Relaxed structures from a DFT study of Ti at the Σ13 (510)[001] symmetric tilt grain boundary in bcc Mo

They can include metastable forms and reference structures, such as a clean host or a free molecule. Learned potentials proposed many of the starting structures, and made any amorphous part.

A bicrystal and its third vector (Mo125Ti), relaxed in r2SCAN:
126
Lattice="4.7262 8.0329 0.0016 -4.7262 8.0329 -0.0018 0.0094 -0.0002 26.4372" pbc="T T T"
Mo -3.15 6.822 -0.001
Mo 0.001 6.822 0
Mo 3.151 6.822 0.002
Mo -3.15 9.973 -0.002
Mo 0 9.973 0
Mo 3.152 9.973 0
Mo 0.001 3.777 1.271
Mo -1.573 11.81 1.271
Mo 1.577 11.811 1.271
Mo 0.001 0.577 1.608
Mo -1.574 8.61 1.608
Mo 1.576 8.611 1.608
Mo -1.574 5.628 2.197
Mo 1.577 5.629 2.199
Mo 0.001 13.661 2.199
Mo -3.15 10.493 2.978
Mo 0.001 10.493 2.981
Mo 3.152 10.493 2.981
Mo -3.15 7.413 3.46
Mo 0.001 7.412 3.461
Mo 3.152 7.412 3.463
Mo 0.001 4.349 4.179
Mo -1.574 12.382 4.179
Mo 1.577 12.382 4.176
Mo 0.001 1.228 4.743
Mo -1.574 9.261 4.743
Mo 1.576 9.262 4.745
Mo -1.574 6.185 5.334
Mo 1.576 6.186 5.337
Mo 0.001 14.218 5.336
Mo -1.574 3.089 5.998
Mo 1.576 3.089 5.993
Mo 0 11.122 5.999
Mo -3.149 8.037 6.601
Mo 0.001 8.036 6.602
Mo 3.152 8.036 6.602
Mo 0.001 4.953 7.214
Mo -1.574 12.986 7.214
Mo 1.576 12.986 7.212
Mo 0.001 1.853 7.86
Mo -1.574 9.886 7.86
Mo 1.576 9.889 7.872
Mo -1.574 6.808 8.458
Mo 1.577 6.813 8.467
Mo 0.001 14.841 8.459
Mo -1.573 3.693 9.038
Mo 1.576 3.692 9.022
Mo -0.001 11.726 9.039
Mo -3.149 8.655 9.748
Mo 0.004 8.661 9.739
Mo 3.151 8.661 9.74
Mo -3.15 5.574 10.23
Mo -0.001 5.588 10.234
Mo 3.153 5.588 10.235
Mo -0.011 2.42 10.97
Mo 1.574 10.438 11.011
Mo -1.566 10.453 10.968
Mo -1.556 7.453 11.59
Mo 1.58 7.465 11.616
Mo -0.01 15.486 11.592
Mo 1.573 4.253 11.931
Mo -1.583 4.252 11.954
Mo 0 12.284 11.955
Mo -3.141 6.126 13.217
Mo 0.012 6.083 13.219
Mo 3.159 6.083 13.221
Mo -0.003 9.229 13.221
Mo 3.174 9.229 13.221
Ti -3.141 9.316 13.217
Mo -1.555 4.251 14.481
Mo 1.598 4.253 14.508
Mo 0.028 12.285 14.482
Mo -1.546 7.454 14.843
Mo 1.591 7.465 14.822
Mo 0.001 15.486 14.845
Mo 1.597 10.438 15.426
Mo 0.011 2.421 15.47
Mo -1.544 10.454 15.469
Mo -3.131 5.575 16.205
Mo 0.018 5.589 16.204
Mo 3.172 5.588 16.206
Mo -3.133 8.656 16.686
Mo 0.02 8.661 16.698
Mo 3.167 8.661 16.698
Mo -1.554 3.693 17.397
Mo 1.595 3.692 17.416
Mo 0.018 11.726 17.399
Mo -1.557 6.809 17.976
Mo 1.594 6.813 17.97
Mo 0.018 14.842 17.978
Mo 0.019 1.853 18.578
Mo -1.556 9.886 18.578
Mo 1.595 9.889 18.566
Mo 0.019 4.953 19.224
Mo -1.556 12.986 19.224
Mo 1.595 12.987 19.226
Mo -3.132 8.038 19.833
Mo 0.019 8.037 19.836
Mo 3.17 8.037 19.836
Mo -1.555 3.089 20.437
Mo 1.595 3.089 20.445
Mo 0.019 11.122 20.438
Mo -1.556 6.186 21.1
Mo 1.594 6.186 21.1
Mo 0.019 14.218 21.102
Mo 0.019 1.228 21.695
Mo -1.556 9.261 21.695
Mo 1.594 9.263 21.692
Mo 0.019 4.349 22.259
Mo -1.556 12.382 22.259
Mo 1.594 12.382 22.261
Mo -3.132 7.413 22.974
Mo 0.019 7.412 22.977
Mo 3.17 7.412 22.978
Mo -3.132 10.494 23.456
Mo 0.019 10.493 23.456
Mo 3.17 10.493 23.456
Mo -1.556 5.628 24.238
Mo 1.594 5.629 24.239
Mo 0.019 13.661 24.239
Mo 0.019 0.577 24.829
Mo -1.556 8.61 24.829
Mo 1.594 8.611 24.829
Mo 0.018 3.777 25.166
Mo -1.556 11.81 25.166
Mo 1.594 11.81 25.167

A bicrystal and its third vector (Mo41Ti), relaxed in r2SCAN:
42
Lattice="3.1508 0 0.0036 -1.5754 8.0329 -0.002 0.0301 -0.0006 26.4939" pbc="T T T"
Mo 1.576 1.94 0.001
Mo 0.002 6.82 -0.002
Mo 0.009 3.776 1.273
Mo 0.003 0.576 1.61
Mo 1.581 5.628 2.199
Mo 1.581 2.462 2.982
Mo 0.005 7.413 3.461
Mo 0.005 4.351 4.179
Mo 0.005 1.228 4.742
Mo 1.58 6.185 5.338
Mo 1.58 3.091 5.999
Mo 1.581 0.005 6.603
Mo 0.004 4.958 7.218
Mo 0.004 1.856 7.852
Mo 1.581 6.811 8.463
Mo 1.578 3.697 9.041
Mo 1.583 0.624 9.746
Mo 0.003 5.588 10.248
Mo 0 2.425 10.938
Mo 1.591 7.445 11.601
Mo 1.566 4.237 11.974
Ti 1.606 1.256 13.247
Mo 0.03 6.109 13.248
Mo 1.646 4.236 14.521
Mo 1.62 7.444 14.894
Mo 0.06 2.425 15.557
Mo 0.057 5.588 16.248
Mo 1.628 0.624 16.749
Mo 1.632 3.697 17.454
Mo 1.63 6.811 18.032
Mo 0.056 1.855 18.643
Mo 0.055 4.957 19.277
Mo 1.63 0.005 19.892
Mo 1.631 3.091 20.496
Mo 1.631 6.185 21.158
Mo 0.055 1.228 21.753
Mo 0.055 4.35 22.316
Mo 0.055 7.413 23.034
Mo 1.63 2.462 23.514
Mo 1.629 5.628 24.297
Mo 0.057 0.576 24.886
Mo 0.052 3.774 25.222
